Computed properties of Tc2PdPtO8 (P-1)

Tc2PdPtO8 was built from MnPdO4 (P21/c; itself a constructed crystal) by replacing Mn by Tc, then replacing 50% of the Pd by Pt in an ordered pattern.

Structure relaxed by r2SCAN in the program VASP. Relaxed separately: PBEsol (VASP) and the machine-learned potential SevenNet-0.

Computing times, on virtual CPUs of a shared Intel Xeon server
Method | k-points | One run
r2SCAN (VASP) | 7×8×7 | not given
PBEsol (VASP) | 7×8×7 | not given
revTPSS (VASP) | 7×8×7 | not given
SevenNet-0 | n/a | under 1 s on 1 CPU
PBEsol+DMFT (w2dynamics) | 8×6×6 | 19 min on 16 CPUs
One run is the wall time to compute the 12-atom cell from scratch, at fixed geometry with those k-points, plus any analysis of its bands, orbitals and charges, which differs between methods. DMFT's k-points and times are for primitive cells, which can have fewer atoms, and one run covers its bands and all the iterations of its loop.

The density of states is a broadened average over interpolated bands, and can be 20% or more from the value at the Fermi level itself.

The crystal is triclinic (P-1). Its primitive cell in extended XYZ format, in Å:
12
Lattice="5.5483 0.0242 0.0935 0.0192 4.5576 0.0306 -2.0686 0.025 5.15" pbc="T T T"
O 0.17 1.018 1.756
O 3.329 3.589 3.518
O 4.492 3.336 1.014
O -0.993 1.27 4.26
O 0.494 3.177 3.373
O 3.005 1.43 1.901
O 1.908 0.858 4.458
O 1.591 3.748 0.816
Tc 0 0 0
Tc -1.025 2.291 2.59
Pt 1.74 0.025 2.622
Pd 2.784 2.291 0.062

Property | r2SCAN | PBEsol | SevenNet-0
Formation energy (eV/atom) | −1.132 | −1.081 | −1.018
Volume per atom (Å³) | 10.93 | 10.79 | 11.31
Bulk modulus (GPa) | n/a | n/a | 200
Density of states within 0.4 eV of E_F (states/eV per atom) | 0.54 | 0.59 | n/a

It has no band gap in r2SCAN, and the states at the Fermi level are mainly Tc d and O p. The hybrid HSE06 in the program VASP has no result, as it failed a test of convergence. Dynamical mean-field theory (PBEsol+DMFT in w2dynamics; U = 5.2 eV and J = 0.7 eV on Pd d; U = 4.2 eV and J = 0.58 eV on Tc d; a static U of 8 eV on O p) describes the paramagnet at 600 K. Such results depend on U and J, and some true Mott insulators stay metals. The paramagnet is a bad metal, in which d electrons of Tc scatter too strongly to form quasiparticles, so it has no mass enhancement. It has unscreened d moments of up to 1.9 μB. These are doubtful, since the loop parted the Tc sites' d counts by 0.4 electrons, which may be an artefact of its fixed density.

At 0 K, SevenNet-0 finds no imaginary vibration in a supercell of 24 atoms.